Relaxed surfaces of WMoC2 (Pmm2)

Miller indices refer to the conventional cell with roughly a = 2.8 Å, b = 2.9 Å, c = 5.0 Å. A slab's termination, or an adsorbate's site, needn't be the most stable one. Unless it was free, the lattice is the bulk crystal's, which may come from another functional.

A (100) slab with MoW beyond the crystal's formula (C8Mo5W5), relaxed in r2SCAN:
18
Lattice="2.9124 0 0 0 5.0433 0 0 0 26.0472" pbc="T T F"
W 0 0 7.42
Mo 1.456 2.514 7.409
C 0 1.668 8.753
C 1.456 4.211 8.757
W 0 0 10.199
Mo 1.456 2.515 10.193
C 0 1.671 11.603
C 1.456 4.208 11.606
W 0 0 13.024
Mo 1.456 2.517 13.024
C 0 1.671 14.444
C 1.456 4.208 14.441
W 0 0 15.848
Mo 1.456 2.515 15.854
C 0 1.668 17.295
C 1.456 4.211 17.29
W 0 0 18.627
Mo 1.456 2.514 18.638

A (100) slab with Mo3W beyond the crystal's formula (C14Mo10W8), relaxed in r2SCAN:
32
Lattice="2.9124 0 0 0 10.0866 0 0 0 28.874" pbc="T T F"
Mo 1.456 4.178 8.105
C 0 3.063 8.785
Mo 1.456 2.234 10.148
W 0 4.914 10.227
Mo 1.456 7.352 10.248
W 0 9.83 10.27
C 0 1.427 11.592
C 1.456 3.992 11.576
C 0 6.527 11.616
C 1.456 9.029 11.604
Mo 1.456 2.289 13.006
W 0 4.815 13.025
Mo 1.456 7.343 13.026
W 0 9.866 13.03
C 0 1.457 14.437
C 1.456 3.974 14.437
C 0 6.49 14.437
C 1.456 9.03 14.437
W 0 4.815 15.849
Mo 1.456 7.343 15.848
W 0 9.866 15.844
Mo 1.456 2.289 15.868
C 0 1.427 17.282
C 1.456 3.992 17.298
C 0 6.527 17.258
C 1.456 9.029 17.27
W 0 4.914 18.647
Mo 1.456 7.352 18.626
W 0 9.83 18.604
Mo 1.456 2.234 18.726
C 0 3.063 20.089
Mo 1.456 4.178 20.769

A (100) slab with MoW beyond the crystal's formula (C14Mo8W8), relaxed in r2SCAN:
30
Lattice="5.0433 0 0 0 5.8248 0 0 0 26.0472" pbc="T T F"
C 1.717 0 7.638
W 0.036 0 8.789
Mo 2.498 1.45 8.78
Mo 2.498 4.375 8.78
W 0.001 2.912 8.858
C 1.664 0 10.194
C 4.215 1.461 10.186
C 1.646 2.912 10.203
C 4.215 4.364 10.186
W 5.036 0 11.604
Mo 2.514 1.46 11.605
W 5.035 2.912 11.613
Mo 2.514 4.365 11.605
C 1.662 0 13.024
C 4.2 1.455 13.024
C 1.673 2.912 13.024
C 4.2 4.37 13.024
W 5.036 0 14.443
Mo 2.514 1.46 14.442
W 5.035 2.912 14.434
Mo 2.514 4.365 14.442
C 1.646 2.912 15.844
C 1.664 0 15.853
C 4.215 1.461 15.861
C 4.215 4.364 15.861
W 0.001 2.912 17.189
W 0.036 0 17.258
Mo 2.498 1.45 17.267
Mo 2.498 4.375 17.267
C 1.717 0 18.409
